Relaxed structures: P21/c Pt5Se4(001) on P-6m2 WC(10-11)

3 cells of Pt5Se4(001) on 8 of WC(10-11), with [110] along [11-2-3]; the film is strained by +0.6% and −4.7% in the plane and +2.5% along its normal. The learned potential PET-MAD placed the film on the substrate, for up to three pairs of terminations. DFT then relaxed up to 6 Å on each side of the interface, with the rest of the substrate held and the rest of the film rigid, and the same atoms of each slab alone.

The strained slab of P21/c Pt5Se4(001) alone (45 Pt and 36 Se atoms), relaxed in r2SCAN+rVV10:
81
Lattice="-2.9049 7.5774 0 -10.1672 -3.7887 0 0 0 28" pbc="T T F"
Se -10.203 -0.307 6.714
Pt -4.823 -0.324 6.683
Se -2.456 -0.307 6.714
Pt -10.149 3.465 6.683
Se -7.782 3.482 6.714
Pt -2.402 3.465 6.683
Se -7.197 -0.349 6.843
Se -12.522 3.44 6.843
Se -4.776 3.44 6.843
Pt -9.895 -2.231 8.379
Pt -10.069 1.532 8.397
Pt -2.323 1.532 8.397
Pt -7.475 1.558 8.379
Pt -7.648 5.321 8.397
Pt -5.054 5.347 8.379
Pt -7.313 -2.179 8.461
Pt -4.892 1.61 8.461
Pt -2.471 5.398 8.461
Se -9.758 -0.322 9.946
Se -2.011 -0.322 9.945
Se -7.337 3.467 9.946
Se -5.03 -0.345 9.968
Se -10.355 3.444 9.968
Se -2.609 3.444 9.968
Pt -7.401 -0.291 10.311
Pt -12.727 3.497 10.311
Pt -4.981 3.497 10.311
Pt -11.263 -0.32 12.044
Pt -3.516 -0.32 12.044
Pt -8.842 3.469 12.044
Se -10.386 -2.588 12.351
Se -6.805 -1.846 12.394
Se -7.965 1.201 12.351
Se -12.131 1.943 12.394
Se -4.384 1.943 12.394
Se -5.544 4.989 12.351
Pt -8.581 -2.232 14.014
Pt -5.203 -0.958 14.003
Pt -9.579 0.316 13.984
Pt -1.833 0.316 13.984
Pt -6.16 1.557 14.014
Pt -10.529 2.83 14.003
Pt -2.782 2.83 14.003
Pt -7.158 4.104 13.984
Pt -3.739 5.345 14.014
Se -10.191 -3.116 15.644
Se -11.348 -0.069 15.61
Se -3.602 -0.069 15.61
Se -7.77 0.672 15.644
Se -8.927 3.72 15.61
Se -5.349 4.461 15.644
Pt -6.899 -1.597 15.955
Pt -12.224 2.192 15.955
Pt -4.478 2.192 15.955
Pt -10.755 -1.617 17.676
Pt -8.334 2.171 17.676
Pt -5.913 5.96 17.676
Se -8.397 -1.58 18.037
Se -5.381 -1.572 18.042
Se -10.706 2.216 18.042
Se -5.976 2.209 18.037
Se -2.96 2.216 18.042
Se -3.556 5.997 18.037
Pt -10.836 0.231 19.534
Pt -3.09 0.231 19.534
Pt -8.416 4.02 19.534
Pt -8.259 0.321 19.62
Pt -0.513 0.321 19.62
Pt -5.663 0.357 19.603
Pt -10.989 4.145 19.603
Pt -5.839 4.11 19.62
Pt -3.242 4.145 19.603
Se -10.953 -1.578 21.177
Se -8.532 2.211 21.177
Se -6.112 5.999 21.177
Se -7.964 -1.597 21.28
Pt -5.588 -1.602 21.293
Pt -10.914 2.187 21.293
Se -5.544 2.191 21.28
Pt -3.168 2.187 21.293
Se -3.123 5.98 21.28
